Relaxed structures from a DFT study of these cases:
- bis(cyclopentadienyl)ruthenium adsorbed on a full inhibitor layer of ethanol (bound by EtOH → C2H5O* + ½ H2; 6.7 per nm²) on bare TiN(100)
- the reaction RuCp2 → C10H9Ru* + H* (by C-H scission, on the surface's metal atoms; RuCp2 = bis(cyclopentadienyl)ruthenium) at a full inhibitor layer of ethanol (bound by EtOH → C2H5O* + ½ H2; 6.7 per nm²) on bare TiN(100)
- the reaction RuCp2 → C10H9Ru* + H* (by C-H scission, with the H going to the surface's N; RuCp2 = bis(cyclopentadienyl)ruthenium) at a full inhibitor layer of ethanol (bound by EtOH → C2H5O* + ½ H2; 6.7 per nm²) on bare TiN(100)
- the reaction [C2H5O]* + RuCp2 → C5H5* + [C2H5O]Ru(C5H5) (RuCp2 = bis(cyclopentadienyl)ruthenium) at a full inhibitor layer of ethanol (bound by EtOH → C2H5O* + ½ H2; 6.7 per nm²) on bare TiN(100)
- bis(cyclopentadienyl)ruthenium adsorbed on a full inhibitor layer of ethanol (bound by EtOH → C2H5O* + ½ H2; 6.7 per nm²), less one molecule per cell, on bare TiN(100)
- the reaction RuCp2 → C10H9Ru* + H* (by C-H scission, with the H going to the surface's N; RuCp2 = bis(cyclopentadienyl)ruthenium) at a full inhibitor layer of ethanol (bound by EtOH → C2H5O* + ½ H2; 6.7 per nm²), less one molecule per cell, on bare TiN(100)
- the reaction [C2H5O]* + RuCp2 → C5H5* + [C2H5O]Ru(C5H5) (RuCp2 = bis(cyclopentadienyl)ruthenium) at a full inhibitor layer of ethanol (bound by EtOH → C2H5O* + ½ H2; 6.7 per nm²), less one molecule per cell, on bare TiN(100)

They can include metastable forms and reference structures, such as a clean host or a free molecule. Learned potentials proposed many of the starting structures, and made any amorphous part.

A slab (C34H70N80O12RuTi80), relaxed in r2SCAN+rVV10 with the first 80 atoms held:
277
Lattice="13.3585 0 0 0 13.3585 0 0 0 30" pbc="T T F"
N 0 0 6
N 6.679 0 6
Ti 4.676 0.668 6
Ti 11.355 0.668 6
N 2.672 1.336 6
N 9.351 1.336 6
Ti 0.668 2.004 6
Ti 7.347 2.004 6
N 5.343 2.672 6
N 12.023 2.672 6
Ti 3.34 3.34 6
Ti 10.019 3.34 6
N 1.336 4.008 6
N 8.015 4.008 6
Ti 6.011 4.676 6
Ti 12.691 4.676 6
N 4.008 5.343 6
N 10.687 5.343 6
Ti 2.004 6.011 6
Ti 8.683 6.011 6
N 0 6.679 6
N 6.679 6.679 6
Ti 4.676 7.347 6
Ti 11.355 7.347 6
N 2.672 8.015 6
N 9.351 8.015 6
Ti 0.668 8.683 6
Ti 7.347 8.683 6
N 5.343 9.351 6
N 12.023 9.351 6
Ti 3.34 10.019 6
Ti 10.019 10.019 6
N 1.336 10.687 6
N 8.015 10.687 6
Ti 6.011 11.355 6
Ti 12.691 11.355 6
N 4.008 12.023 6
N 10.687 12.023 6
Ti 2.004 12.691 6
Ti 8.683 12.691 6
Ti 0 0 8.112
Ti 6.679 0 8.112
N 4.676 0.668 8.112
N 11.355 0.668 8.112
Ti 2.672 1.336 8.112
Ti 9.351 1.336 8.112
N 0.668 2.004 8.112
N 7.347 2.004 8.112
Ti 5.343 2.672 8.112
Ti 12.023 2.672 8.112
N 3.34 3.34 8.112
N 10.019 3.34 8.112
Ti 1.336 4.008 8.112
Ti 8.015 4.008 8.112
N 6.011 4.676 8.112
N 12.691 4.676 8.112
Ti 4.008 5.343 8.112
Ti 10.687 5.343 8.112
N 2.004 6.011 8.112
N 8.683 6.011 8.112
Ti 0 6.679 8.112
Ti 6.679 6.679 8.112
N 4.676 7.347 8.112
N 11.355 7.347 8.112
Ti 2.672 8.015 8.112
Ti 9.351 8.015 8.112
N 0.668 8.683 8.112
N 7.347 8.683 8.112
Ti 5.343 9.351 8.112
Ti 12.023 9.351 8.112
N 3.34 10.019 8.112
N 10.019 10.019 8.112
Ti 1.336 10.687 8.112
Ti 8.015 10.687 8.112
N 6.011 11.355 8.112
N 12.691 11.355 8.112
Ti 4.008 12.023 8.112
Ti 10.687 12.023 8.112
N 2.004 12.691 8.112
N 8.683 12.691 8.112
Ti 4.671 0.642 10.221
Ti 11.349 0.678 10.219
N 9.347 1.333 10.243
Ti 0.667 2.007 10.214
Ti 7.346 2.002 10.232
N 5.346 2.673 10.244
Ti 3.343 3.33 10.223
Ti 10.026 3.366 10.22
N 1.333 4.02 10.236
Ti 12.653 4.648 10.212
Ti 6.019 4.71 10.223
Ti 2.042 6.038 10.216
Ti 8.675 5.976 10.223
N 0.003 6.669 10.234
Ti 4.67 7.318 10.22
Ti 11.351 7.36 10.223
N 9.349 8.014 10.246
Ti 0.669 8.683 10.215
Ti 7.35 8.685 10.229
N 5.347 9.352 10.243
Ti 3.343 10.008 10.217
Ti 10.024 10.045 10.222
N 1.333 10.698 10.233
Ti 12.649 11.325 10.211
Ti 6.021 11.391 10.223
Ti 8.674 12.649 10.226
Ti 2.043 12.718 10.209
N 0.003 13.347 10.232
N 6.683 0.005 10.265
N 2.675 1.342 10.256
N 12.019 2.666 10.256
N 8.012 4.001 10.263
N 4.011 5.336 10.267
N 10.684 5.351 10.264
N 6.683 6.686 10.262
N 2.675 8.02 10.254
N 12.019 9.345 10.258
N 8.012 10.679 10.268
N 4.011 12.016 10.263
N 10.682 12.028 10.266
Ti 13.355 0.015 12.199
Ti 9.354 1.341 12.21
Ti 5.341 2.668 12.216
Ti 1.331 3.991 12.212
Ti 0 6.7 12.203
Ti 9.357 8.018 12.218
Ti 5.34 9.351 12.209
Ti 1.339 10.671 12.202
N 4.671 0.682 12.316
N 11.361 0.674 12.293
N 0.665 2.002 12.29
N 7.347 2 12.31
N 3.332 3.329 12.31
N 10.024 3.324 12.309
N 6.018 4.666 12.307
N 12.704 4.675 12.302
N 1.989 6.013 12.324
N 8.682 6.021 12.305
N 4.673 7.361 12.313
N 11.365 7.36 12.313
N 0.67 8.684 12.294
N 7.347 8.684 12.302
N 3.334 10.009 12.303
N 10.026 10.006 12.325
N 6.008 11.343 12.301
N 12.705 11.358 12.308
N 1.985 12.69 12.307
N 8.681 12.697 12.31
Ti 10.709 5.328 12.529
Ti 3.989 5.352 12.54
Ti 3.987 12.032 12.529
Ti 10.698 12.015 12.544
Ti 2.665 1.344 12.557
Ti 12.031 2.663 12.587
Ti 8.004 4.008 12.571
Ti 6.694 6.681 12.575
Ti 2.672 8.025 12.567
Ti 12.03 9.351 12.572
Ti 8.002 10.672 12.619
Ti 6.691 13.352 12.579
O 10.726 5.491 14.349
O 3.958 11.866 14.346
O 6.652 0.094 14.391
O 2.503 1.286 14.378
O 12.089 2.65 14.381
O 8.048 3.903 14.376
O 4.011 5.169 14.361
O 6.669 6.796 14.378
O 2.559 8.001 14.387
O 12.227 9.441 14.392
O 7.958 10.638 14.395
O 10.705 12.221 14.366
H 10.59 0.881 14.706
H 4.415 3.19 14.702
H 10.372 7.475 14.719
H 4.259 9.887 14.79
H 0.021 4.915 14.917
H 0.807 9.879 14.909
H 13.014 11.246 14.943
H 0.61 0.745 14.959
H 1.18 3.548 15.021
H 1.854 12.825 15.039
H 1.954 6.184 15.085
H 0.722 7.474 15.132
H 9.148 13.293 15.145
C 10.248 13.292 15.149
C 1.667 0.534 15.216
H 4.902 0.718 15.244
H 6.212 1.919 15.199
H 8.466 2.088 15.216
H 9.79 3.271 15.219
C 4.613 4.181 15.154
H 5.699 4.345 15.161
C 10.206 6.487 15.185
H 4.942 7.488 15.216
H 6.307 8.629 15.196
C 13.133 10.178 15.174
C 4.476 10.887 15.202
H 5.565 11.013 15.248
H 9.121 6.338 15.285
C 1.793 7.247 15.292
C 5.985 0.855 15.365
C 8.709 3.153 15.358
C 6.028 7.575 15.352
C 0.33 4.049 15.504
C 12.516 3.1 15.633
H 10.137 9.849 15.639
C 8.149 10.649 15.775
H 8.869 8.641 15.908
H 11.683 3.615 16.127
H 8.423 11.662 16.086
C 9.206 9.644 16.169
H 12.78 2.232 16.251
H 7.197 10.41 16.271
H 11.973 6.613 16.408
H 2.976 3.982 16.547
H 0.657 4.396 16.488
C 10.897 6.474 16.535
H 2.774 10.858 16.52
C 4.049 4.172 16.562
C 3.858 10.983 16.583
C 10.781 13.208 16.568
H 11.875 13.193 16.559
C 1.919 0.873 16.67
C 8.294 3.594 16.749
C 6.426 7.136 16.749
C 2.18 7.554 16.723
C 12.904 9.951 16.656
C 6.426 0.454 16.76
H 7.495 0.631 16.9
H 2.964 0.678 16.92
H 1.708 1.923 16.869
H 7.223 3.441 16.904
H 8.51 4.654 16.893
H 6.2 6.079 16.891
H 3.226 7.293 16.892
H 7.495 7.278 16.92
H 2.047 8.612 16.949
H 12.968 8.89 16.903
H 11.919 10.316 16.947
H 6.23 12.754 16.934
H 10.734 5.521 17.042
H 4.066 11.953 17.037
H 10.454 0.718 17.147
H 4.222 5.128 17.058
H 10.431 12.303 17.068
H 4.527 3.384 17.152
H 10.518 7.277 17.171
H 9.386 9.677 17.248
H 4.256 10.199 17.233
H 0.297 10.49 17.239
H 1.288 0.261 17.322
H 1.562 6.969 17.41
H 5.882 1.034 17.511
H 8.834 3.019 17.506
H 5.878 7.714 17.498
H 12.973 1.779 18.945
H 11.245 3.848 18.858
C 13.229 2.824 19.037
C 12.314 3.92 18.989
C 13.061 5.128 19.146
H 12.654 6.128 19.149
C 1.185 3.354 19.224
H 2.096 2.781 19.296
C 1.081 4.778 19.292
H 1.901 5.466 19.428
Ru 13.302 3.896 20.93
H 11.271 2.417 22.416
C 12.125 3.06 22.562
C 12.098 4.485 22.649
H 11.22 5.108 22.58
H 0.475 1.615 22.673
C 0.124 2.635 22.698
C 0.079 4.941 22.839
C 0.935 3.798 22.869
H 0.39 5.969 22.94
H 2.006 3.811 22.997

A slab (C34H70N80O12RuTi80), relaxed in r2SCAN+rVV10 with the first 80 atoms held:
277
Lattice="13.3585 0 0 0 13.3585 0 0 0 30" pbc="T T F"
N 0 0 6
N 6.679 0 6
Ti 4.676 0.668 6
Ti 11.355 0.668 6
N 2.672 1.336 6
N 9.351 1.336 6
Ti 0.668 2.004 6
Ti 7.347 2.004 6
N 5.343 2.672 6
N 12.023 2.672 6
Ti 3.34 3.34 6
Ti 10.019 3.34 6
N 1.336 4.008 6
N 8.015 4.008 6
Ti 6.011 4.676 6
Ti 12.691 4.676 6
N 4.008 5.343 6
N 10.687 5.343 6
Ti 2.004 6.011 6
Ti 8.683 6.011 6
N 0 6.679 6
N 6.679 6.679 6
Ti 4.676 7.347 6
Ti 11.355 7.347 6
N 2.672 8.015 6
N 9.351 8.015 6
Ti 0.668 8.683 6
Ti 7.347 8.683 6
N 5.343 9.351 6
N 12.023 9.351 6
Ti 3.34 10.019 6
Ti 10.019 10.019 6
N 1.336 10.687 6
N 8.015 10.687 6
Ti 6.011 11.355 6
Ti 12.691 11.355 6
N 4.008 12.023 6
N 10.687 12.023 6
Ti 2.004 12.691 6
Ti 8.683 12.691 6
Ti 0 0 8.112
Ti 6.679 0 8.112
N 4.676 0.668 8.112
N 11.355 0.668 8.112
Ti 2.672 1.336 8.112
Ti 9.351 1.336 8.112
N 0.668 2.004 8.112
N 7.347 2.004 8.112
Ti 5.343 2.672 8.112
Ti 12.023 2.672 8.112
N 3.34 3.34 8.112
N 10.019 3.34 8.112
Ti 1.336 4.008 8.112
Ti 8.015 4.008 8.112
N 6.011 4.676 8.112
N 12.691 4.676 8.112
Ti 4.008 5.343 8.112
Ti 10.687 5.343 8.112
N 2.004 6.011 8.112
N 8.683 6.011 8.112
Ti 0 6.679 8.112
Ti 6.679 6.679 8.112
N 4.676 7.347 8.112
N 11.355 7.347 8.112
Ti 2.672 8.015 8.112
Ti 9.351 8.015 8.112
N 0.668 8.683 8.112
N 7.347 8.683 8.112
Ti 5.343 9.351 8.112
Ti 12.023 9.351 8.112
N 3.34 10.019 8.112
N 10.019 10.019 8.112
Ti 1.336 10.687 8.112
Ti 8.015 10.687 8.112
N 6.011 11.355 8.112
N 12.691 11.355 8.112
Ti 4.008 12.023 8.112
Ti 10.687 12.023 8.112
N 2.004 12.691 8.112
N 8.683 12.691 8.112
Ti 4.672 0.641 10.221
Ti 11.35 0.675 10.22
N 9.347 1.333 10.243
Ti 0.669 2.008 10.218
Ti 7.346 2.002 10.232
N 5.345 2.673 10.245
Ti 3.34 3.331 10.226
Ti 10.024 3.366 10.217
N 1.333 4.02 10.236
Ti 12.655 4.649 10.212
Ti 6.02 4.708 10.222
Ti 2.041 6.035 10.217
Ti 8.675 5.977 10.22
N 0.003 6.67 10.233
Ti 4.668 7.318 10.22
Ti 11.351 7.362 10.221
N 9.349 8.014 10.245
Ti 0.67 8.684 10.216
Ti 7.35 8.684 10.228
N 5.346 9.351 10.243
Ti 3.343 10.01 10.219
Ti 10.025 10.046 10.223
N 1.332 10.699 10.234
Ti 12.65 11.326 10.211
Ti 6.019 11.39 10.222
Ti 8.674 12.65 10.224
Ti 2.043 12.716 10.21
N 0.003 13.348 10.233
N 6.683 0.005 10.264
N 2.676 1.342 10.257
N 12.019 2.665 10.256
N 8.012 4 10.262
N 4.01 5.335 10.267
N 10.684 5.352 10.261
N 6.682 6.685 10.26
N 2.675 8.02 10.254
N 12.019 9.346 10.257
N 8.012 10.679 10.268
N 4.011 12.016 10.262
N 10.682 12.029 10.266
Ti 13.355 0.014 12.2
Ti 9.353 1.339 12.209
Ti 5.342 2.67 12.217
Ti 1.331 3.991 12.22
Ti -0.001 6.7 12.199
Ti 9.356 8.018 12.218
Ti 5.34 9.348 12.209
Ti 1.34 10.673 12.203
N 4.673 0.681 12.317
N 11.36 0.676 12.299
N 0.667 1.999 12.291
N 7.348 2 12.311
N 3.333 3.327 12.312
N 10.025 3.324 12.305
N 6.019 4.664 12.306
N 12.699 4.681 12.295
N 1.986 6.014 12.327
N 8.683 6.02 12.301
N 4.672 7.36 12.309
N 11.365 7.363 12.309
N 0.67 8.685 12.295
N 7.346 8.683 12.3
N 3.335 10.009 12.305
N 10.026 10.006 12.326
N 6.006 11.343 12.301
N 12.707 11.357 12.309
N 1.985 12.688 12.308
N 8.681 12.697 12.307
Ti 10.709 5.335 12.524
Ti 3.988 5.353 12.534
Ti 3.992 12.028 12.54
Ti 10.697 12.018 12.548
Ti 2.668 1.339 12.559
Ti 12.025 2.667 12.57
Ti 8.013 4.005 12.575
Ti 6.693 6.675 12.561
Ti 2.668 8.023 12.581
Ti 12.03 9.349 12.578
Ti 8.004 10.674 12.611
Ti 6.69 13.352 12.581
O 10.713 5.511 14.347
O 6.667 0.092 14.393
O 2.51 1.286 14.386
O 12.11 2.688 14.373
O 8.071 3.906 14.376
O 4.02 5.173 14.357
O 6.67 6.795 14.369
O 2.58 8.013 14.391
O 12.226 9.422 14.399
O 7.953 10.643 14.387
O 3.957 11.88 14.353
O 10.714 12.22 14.364
H 0.412 4.83 14.647
H 4.536 3.218 14.688
H 10.215 7.472 14.685
H 10.722 0.867 14.797
H 1.336 3.286 14.804
H 0.803 9.893 14.904
H 4.123 9.924 14.939
H 0.607 0.769 14.964
H 12.974 11.228 14.992
C 4.681 4.22 15.141
H 5.755 4.443 15.142
H 4.962 7.594 15.146
H 6.373 8.68 15.094
H 1.84 12.841 15.067
C 1.661 0.554 15.229
H 6.245 1.928 15.184
H 9.026 6.258 15.227
C 10.101 6.475 15.157
C 13.124 10.157 15.192
H 9.223 13.349 15.184
C 10.321 13.281 15.195
H 4.942 0.723 15.287
H 8.534 2.138 15.286
C 0.601 3.954 15.273
H 2.175 6.255 15.331
H 0.858 7.458 15.349
C 6.049 7.646 15.295
C 4.436 10.929 15.264
H 5.533 10.972 15.255
C 6.028 0.865 15.375
C 8.703 3.219 15.42
H 9.784 3.398 15.353
C 1.951 7.322 15.438
C 12.655 3.228 15.54
H 10.13 9.887 15.648
C 8.144 10.695 15.765
H 8.858 8.691 15.949
H 11.933 3.932 15.971
H 8.42 11.715 16.045
H 1.043 4.311 16.204
C 9.199 9.699 16.185
H 12.809 2.417 16.266
H 7.192 10.471 16.268
H 11.809 6.801 16.411
H 3.091 3.827 16.537
C 10.757 6.528 16.522
C 4.123 4.173 16.551
C 10.832 13.087 16.61
H 11.925 13.059 16.617
C 1.903 0.9 16.686
C 6.408 7.259 16.718
C 12.925 9.882 16.67
H 2.809 11.147 16.662
C 3.901 11.192 16.658
C 6.512 0.492 16.764
H 7.083 3.489 16.821
C 8.159 3.662 16.765
C 2.437 7.827 16.781
H 7.58 0.691 16.875
H 2.956 0.752 16.932
H 1.643 1.939 16.9
H 8.341 4.727 16.92
H 6.091 6.236 16.926
H 7.485 7.32 16.882
H 3.512 7.662 16.875
H 13.064 8.823 16.897
H 2.243 8.894 16.886
H 4.153 5.164 17.01
H 10.697 5.559 17.025
H 11.921 10.173 16.977
H 4.203 12.179 17.009
H 10.464 12.151 17.034
H 6.341 12.791 16.957
H 4.704 3.484 17.17
H 10.279 7.276 17.157
H 1.304 0.253 17.333
H 10.506 0.551 17.252
H 9.378 9.76 17.262
H 0.286 10.456 17.259
H 5.915 7.928 17.43
H 4.277 10.442 17.359
H 5.977 1.073 17.52
H 13.337 5.668 17.5
H 8.634 3.102 17.574
H 1.937 7.301 17.597
H 10.939 2.957 17.753
H 1.916 4.147 18.621
C 0.186 5.575 18.554
H 12.888 1.393 18.767
C 11.181 2.846 18.798
C 1.207 4.769 19.147
C 12.216 2.019 19.336
H 12.021 6.933 19.473
C 12.845 6.249 19.602
H 9.695 4.185 19.806
C 10.523 3.497 19.887
Ru 12.617 4.097 19.85
C 1.136 4.943 20.564
C 12.197 2.16 20.758
C 0.073 5.857 20.844
C 11.152 3.073 21.098
H 1.775 4.47 21.294
H 12.855 1.661 21.453
H 13.128 6.194 21.824
H 10.882 3.385 22.096

A slab (C24H60N80O12Ti80), relaxed in r2SCAN+rVV10 with the first 80 atoms held:
256
Lattice="13.3585 0 0 0 13.3585 0 0 0 25" pbc="T T F"
N 0 0 6
N 6.679 0 6
Ti 4.676 0.668 6
Ti 11.355 0.668 6
N 2.672 1.336 6
N 9.351 1.336 6
Ti 0.668 2.004 6
Ti 7.347 2.004 6
N 5.343 2.672 6
N 12.023 2.672 6
Ti 3.34 3.34 6
Ti 10.019 3.34 6
N 1.336 4.008 6
N 8.015 4.008 6
Ti 6.011 4.676 6
Ti 12.691 4.676 6
N 4.008 5.343 6
N 10.687 5.343 6
Ti 2.004 6.011 6
Ti 8.683 6.011 6
N 0 6.679 6
N 6.679 6.679 6
Ti 4.676 7.347 6
Ti 11.355 7.347 6
N 2.672 8.015 6
N 9.351 8.015 6
Ti 0.668 8.683 6
Ti 7.347 8.683 6
N 5.343 9.351 6
N 12.023 9.351 6
Ti 3.34 10.019 6
Ti 10.019 10.019 6
N 1.336 10.687 6
N 8.015 10.687 6
Ti 6.011 11.355 6
Ti 12.691 11.355 6
N 4.008 12.023 6
N 10.687 12.023 6
Ti 2.004 12.691 6
Ti 8.683 12.691 6
Ti 0 0 8.112
Ti 6.679 0 8.112
N 4.676 0.668 8.112
N 11.355 0.668 8.112
Ti 2.672 1.336 8.112
Ti 9.351 1.336 8.112
N 0.668 2.004 8.112
N 7.347 2.004 8.112
Ti 5.343 2.672 8.112
Ti 12.023 2.672 8.112
N 3.34 3.34 8.112
N 10.019 3.34 8.112
Ti 1.336 4.008 8.112
Ti 8.015 4.008 8.112
N 6.011 4.676 8.112
N 12.691 4.676 8.112
Ti 4.008 5.343 8.112
Ti 10.687 5.343 8.112
N 2.004 6.011 8.112
N 8.683 6.011 8.112
Ti 0 6.679 8.112
Ti 6.679 6.679 8.112
N 4.676 7.347 8.112
N 11.355 7.347 8.112
Ti 2.672 8.015 8.112
Ti 9.351 8.015 8.112
N 0.668 8.683 8.112
N 7.347 8.683 8.112
Ti 5.343 9.351 8.112
Ti 12.023 9.351 8.112
N 3.34 10.019 8.112
N 10.019 10.019 8.112
Ti 1.336 10.687 8.112
Ti 8.015 10.687 8.112
N 6.011 11.355 8.112
N 12.691 11.355 8.112
Ti 4.008 12.023 8.112
Ti 10.687 12.023 8.112
N 2.004 12.691 8.112
N 8.683 12.691 8.112
Ti 4.671 0.642 10.222
Ti 11.35 0.678 10.219
N 9.347 1.333 10.243
Ti 0.668 2.007 10.216
Ti 7.346 2.002 10.231
N 5.346 2.673 10.244
Ti 3.344 3.329 10.223
Ti 10.026 3.367 10.22
N 1.334 4.02 10.236
Ti 12.653 4.647 10.212
Ti 6.02 4.71 10.223
Ti 2.041 6.038 10.215
Ti 8.676 5.976 10.222
N 0.003 6.669 10.234
Ti 4.67 7.319 10.22
Ti 11.351 7.36 10.223
N 9.349 8.014 10.246
Ti 0.669 8.683 10.215
Ti 7.35 8.685 10.228
N 5.347 9.352 10.243
Ti 3.343 10.009 10.218
Ti 10.025 10.045 10.222
N 1.333 10.699 10.233
Ti 12.65 11.326 10.211
Ti 6.02 11.391 10.224
Ti 8.674 12.649 10.226
Ti 2.044 12.719 10.21
N 0.003 13.348 10.232
N 6.682 0.005 10.265
N 2.675 1.342 10.256
N 12.019 2.666 10.257
N 8.013 4 10.263
N 4.011 5.336 10.266
N 10.684 5.351 10.264
N 6.683 6.686 10.261
N 2.675 8.02 10.255
N 12.019 9.346 10.258
N 8.012 10.68 10.269
N 4.011 12.016 10.263
N 10.682 12.029 10.266
Ti 13.356 0.015 12.199
Ti 9.354 1.34 12.211
Ti 5.342 2.67 12.217
Ti 1.332 3.992 12.211
Ti 0.001 6.699 12.202
Ti 9.357 8.019 12.218
Ti 5.34 9.35 12.209
Ti 1.339 10.672 12.202
N 4.67 0.683 12.318
N 11.361 0.675 12.293
N 0.665 2.003 12.292
N 7.347 2 12.309
N 3.331 3.329 12.308
N 10.025 3.324 12.309
N 6.019 4.666 12.304
N 12.705 4.675 12.302
N 1.988 6.012 12.325
N 8.683 6.021 12.306
N 4.673 7.362 12.311
N 11.364 7.36 12.313
N 0.67 8.684 12.294
N 7.347 8.683 12.302
N 3.335 10.009 12.305
N 10.026 10.005 12.325
N 6.008 11.344 12.302
N 12.706 11.359 12.307
N 1.985 12.691 12.309
N 8.68 12.697 12.308
Ti 10.708 5.331 12.531
Ti 3.988 5.355 12.532
Ti 3.988 12.031 12.534
Ti 10.698 12.015 12.541
Ti 2.665 1.346 12.564
Ti 12.03 2.664 12.588
Ti 8.007 4.006 12.572
Ti 6.695 6.678 12.568
Ti 2.671 8.026 12.568
Ti 12.031 9.35 12.572
Ti 8.003 10.672 12.617
Ti 6.69 13.354 12.582
O 3.955 11.872 14.35
O 6.655 0.093 14.392
O 2.499 1.296 14.387
O 12.087 2.653 14.386
O 8.049 3.9 14.374
O 4.021 5.166 14.354
O 10.731 5.491 14.353
O 6.667 6.796 14.374
O 2.563 8.001 14.386
O 12.23 9.44 14.391
O 7.96 10.638 14.393
O 10.7 12.224 14.361
H 4.528 3.201 14.645
H 10.576 0.884 14.704
H 10.403 7.476 14.736
H 4.192 9.896 14.84
H 0.596 0.769 14.948
H 0.061 4.906 14.906
H 0.811 9.885 14.901
H 13.012 11.247 14.945
H 1.187 3.513 15.018
H 1.828 12.839 15.038
C 4.665 4.19 15.127
H 1.998 6.19 15.128
H 6.337 8.664 15.125
H 9.134 13.29 15.129
C 10.233 13.292 15.143
C 1.648 0.549 15.216
H 6.229 1.914 15.215
H 5.74 4.408 15.154
C 10.214 6.488 15.192
H 0.755 7.469 15.193
H 4.94 7.561 15.15
C 13.137 10.178 15.172
C 4.451 10.896 15.225
H 4.919 0.714 15.274
H 8.488 2.114 15.261
H 9.781 3.329 15.273
H 9.126 6.354 15.277
C 1.832 7.254 15.324
C 6.025 7.623 15.308
H 5.544 10.985 15.253
C 6.004 0.85 15.38
C 8.701 3.187 15.388
C 0.348 4.035 15.497
C 12.513 3.113 15.633
H 10.139 9.851 15.639
C 8.149 10.648 15.773
H 8.873 8.641 15.911
H 11.686 3.652 16.111
H 8.42 11.66 16.086
C 9.208 9.646 16.169
H 12.755 2.248 16.264
H 7.196 10.406 16.266
H 11.967 6.565 16.438
H 3.025 3.829 16.476
C 4.078 4.107 16.521
H 0.688 4.384 16.476
C 10.886 6.456 16.552
H 2.769 10.967 16.569
C 3.858 11.053 16.611
C 10.758 13.203 16.563
H 11.851 13.197 16.562
C 1.884 0.874 16.678
C 6.377 7.219 16.727
C 2.264 7.592 16.736
C 12.916 9.943 16.654
C 6.465 0.444 16.767
C 8.237 3.646 16.757
H 7.535 0.63 16.895
H 2.927 0.684 16.936
H 1.665 1.921 16.891
H 7.174 3.445 16.898
H 8.397 4.719 16.871
H 6.08 6.186 16.914
H 7.451 7.3 16.906
H 3.322 7.355 16.868
H 2.118 8.652 16.947
H 12.992 8.882 16.896
H 11.928 10.296 16.949
H 6.281 12.741 16.937
H 4.161 5.067 17.034
H 4.109 12.026 17.034
H 10.419 0.705 17.147
H 4.605 3.352 17.111
H 10.684 5.514 17.065
H 10.412 12.291 17.054
H 10.524 7.275 17.177
H 9.386 9.681 17.248
H 0.305 10.488 17.236
H 1.251 0.249 17.313
H 4.237 10.273 17.277
H 5.86 7.864 17.443
H 5.927 1.015 17.528
H 8.792 3.125 17.541
H 1.688 7.011 17.461
